Relaxed surfaces of BiY2Te4 (Imma)

Miller indices refer to the conventional cell with roughly a = 8.8 Å, b = 12.2 Å, c = 9.1 Å. A slab's termination, or an adsorbate's site, needn't be the most stable one. Unless it was free, the lattice is the bulk crystal's, which may come from another functional.

A (011) slab (8 Bi, 32 Te and 16 Y atoms), relaxed in r2SCAN+rVV10 with the first 20 atoms held:
56
Lattice="8.7794 0 0 -0.0302 15.189 0 0 0 29.7839" pbc="T T F"
Te 6.59 1.261 13.023
Te 2.185 8.856 13.023
Te 2.193 1.265 13.119
Te 0.017 5.048 13.053
Te 4.38 5.063 13.119
Te 6.567 8.86 13.119
Te 4.391 12.642 13.053
Te -0.025 12.657 13.119
Bi 4.474 2.48 14.892
Y 6.661 6.277 14.892
Bi 0.069 10.075 14.892
Y 2.256 13.872 14.892
Te 6.755 3.695 16.665
Te 0.163 7.492 16.665
Te 4.526 7.507 16.73
Te 2.35 11.289 16.665
Te 0.121 15.102 16.73
Te 4.537 15.087 16.665
Te 2.358 3.699 16.761
Te 6.733 11.293 16.761
Bi 3.134 12.18 7.765
Y 6.736 1.166 8.461
Te 5.653 13.552 8.883
Te 0.025 3 9.232
Te 4.388 2.526 9.492
Te 2.131 6.252 9.457
Te 6.587 6.332 9.452
Te 4.404 10.125 9.509
Te 8.722 10.222 9.519
Te 1.902 14.024 9.61
Bi 4.32 7.45 10.945
Bi 7.903 14.835 10.911
Y -0.014 7.688 11.217
Y 6.623 11.597 11.17
Y 2.122 3.824 11.255
Y 6.619 3.89 11.267
Y 2.129 11.332 11.283
Y 4.355 15.151 11.334
Y 6.742 1.023 18.421
Y 4.553 4.992 18.423
Y 2.385 8.86 18.546
Y 2.336 1.107 18.57
Y 6.744 8.82 18.567
Y 0.124 12.487 18.569
Bi 8.749 5.269 18.708
Bi 4.71 12.437 18.877
Te 4.686 2.404 20.21
Te 0.008 2.516 20.233
Te 0.211 9.963 20.227
Te 2.39 13.778 20.324
Te 2.372 6.239 20.357
Te 6.604 6.293 20.369
Te 4.553 9.927 20.382
Te 6.821 13.891 20.352
Y 2.462 3.503 21.614
Bi 1.212 0.738 22.211

A (011) slab (4 Bi, 16 Te and 8 Y atoms), relaxed in r2SCAN+rVV10 with the first 14 atoms held:
28
Lattice="8.7643 0 0 -4.3822 7.6076 0 0 0 28.0105" pbc="T T F"
Bi 0 0 11.271
Y 4.382 0 11.271
Y -2.191 3.804 11.271
Y 2.191 3.804 11.271
Te 4.382 5.081 13.023
Te 2.191 1.269 13.119
Te 6.573 1.269 13.119
Te 0 5.103 13.053
Y 0 2.639 14.892
Bi 4.382 2.639 14.892
Te 0 0.175 16.73
Te -2.191 4.009 16.665
Te 2.191 4.009 16.665
Te 4.382 0.197 16.761
Bi 1.348 3.638 6.927
Y 4.019 4.827 7.967
Te 0.064 2.649 9.402
Te -2.271 6.292 9.403
Te 4.416 2.428 9.522
Te 2.169 6.428 9.503
Y 2.224 1.475 18.578
Y 6.543 1.476 18.578
Y 4.386 5.294 18.615
Bi -0.001 5.277 19.04
Te 4.383 2.793 20.195
Te 0.001 2.677 20.375
Te -2.256 6.582 20.376
Te 2.26 6.582 20.373

A (101) slab (4 Bi, 16 Te and 8 Y atoms), relaxed in r2SCAN+rVV10 with the first 14 atoms held:
28
Lattice="8.7794 0 0 -0.1683 8.7778 0 0 0 24.7733" pbc="T T F"
Te 8.686 0.004 10.833
Y 2.103 2.243 10.833
Y 6.493 2.243 10.833
Te 8.663 4.42 10.809
Te 4.3 4.483 10.833
Y 2.019 6.632 10.833
Te 4.322 0.066 10.858
Te 2.09 2.256 13.916
Y 4.29 0.097 13.966
Bi 8.68 0.097 13.966
Te 6.487 2.337 13.966
Bi 4.206 4.486 13.966
Te 1.925 6.636 13.966
Te 6.322 6.717 14.017
Te 6.934 6.116 6.562
Bi 4.864 4.066 7.448
Bi 0.165 8.226 7.448
Te 2.239 2.11 7.761
Y 0.084 4.224 7.832
Te 6.812 1.909 7.866
Te 2.359 6.32 7.866
Y 6.635 2.234 16.94
Y 2.03 6.49 16.94
Y 6.457 6.585 16.964
Te 4.239 8.761 17.123
Te 8.624 4.458 17.359
Te 4.377 4.417 17.465
Te 8.585 8.706 17.465

A (031) slab (12 Bi, 48 Te and 24 Y atoms), relaxed in r2SCAN+rVV10 with the first 32 atoms held:
84
Lattice="8.7643 0 0 0 29.5616 0 0 0 26.4822" pbc="T T F"
Y 0 6.632 11.377
Bi 4.382 6.632 11.377
Bi 0 21.413 11.377
Y 4.382 21.413 11.377
Te 0 1.345 12.339
Te 4.382 1.31 12.324
Te 0 16.091 12.324
Te 4.382 16.125 12.339
Te 2.191 8.643 12.366
Te 6.573 8.643 12.366
Te 2.191 23.424 12.366
Te 6.573 23.424 12.366
Y 2.191 3.316 13.241
Y 6.573 3.316 13.241
Bi 0 10.706 13.241
Y 4.382 10.706 13.241
Y 2.191 18.097 13.241
Y 6.573 18.097 13.241
Y 0 25.487 13.241
Bi 4.382 25.487 13.241
Te 4.382 5.287 14.143
Te 2.191 12.77 14.116
Te 6.573 12.77 14.116
Te 0 20.068 14.143
Te 2.191 27.551 14.116
Te 6.573 27.551 14.116
Te 0 5.322 14.159
Te 4.382 20.102 14.159
Bi 0 0 15.105
Y 4.382 0 15.105
Y 0 14.781 15.105
Bi 4.382 14.781 15.105
Bi 4.382 25.182 7.284
Te 2.271 1.022 8.009
Te 6.493 1.022 8.009
Bi 0 3.002 8.441
Te 2.098 15.543 8.357
Te 6.667 15.543 8.357
Te 0 22.754 8.534
Te 4.382 7.987 8.635
Te 4.382 22.558 8.566
Te 0 7.938 8.744
Bi 4.382 16.903 9.373
Y 2.167 24.593 9.509
Y 6.597 24.593 9.509
Y 4.382 2.48 9.614
Y 2.182 9.902 9.646
Y 6.582 9.902 9.646
Y 0 17.214 9.582
Y 0 0.088 9.684
Te 0 11.899 10.304
Te 4.382 26.523 10.303
Te 2.191 4.579 10.423
Te 6.573 4.579 10.423
Te 0 26.647 10.389
Te 4.382 11.84 10.47
Te 2.178 19.45 10.451
Te 6.586 19.45 10.451
Te 2.178 1.962 16.031
Te 6.586 1.962 16.031
Te 4.382 9.573 16.012
Te 2.191 16.834 16.059
Te 6.573 16.834 16.059
Te 0 24.327 16.093
Te 0 9.514 16.178
Te 4.382 24.452 16.179
Y 2.182 11.511 16.836
Y 6.582 11.511 16.836
Y 0 21.325 16.798
Y 0 4.199 16.9
Y 4.382 18.932 16.868
Y 2.167 26.382 16.973
Y 6.597 26.382 16.973
Bi 4.382 4.509 17.109
Te 0 13.474 17.739
Te 4.382 13.426 17.848
Te 0 28.22 17.948
Te 4.382 28.416 17.916
Bi 0 18.41 18.041
Te 2.098 5.869 18.125
Te 6.667 5.869 18.125
Te 2.271 20.391 18.474
Te 6.493 20.391 18.474
Bi 4.382 25.793 19.199
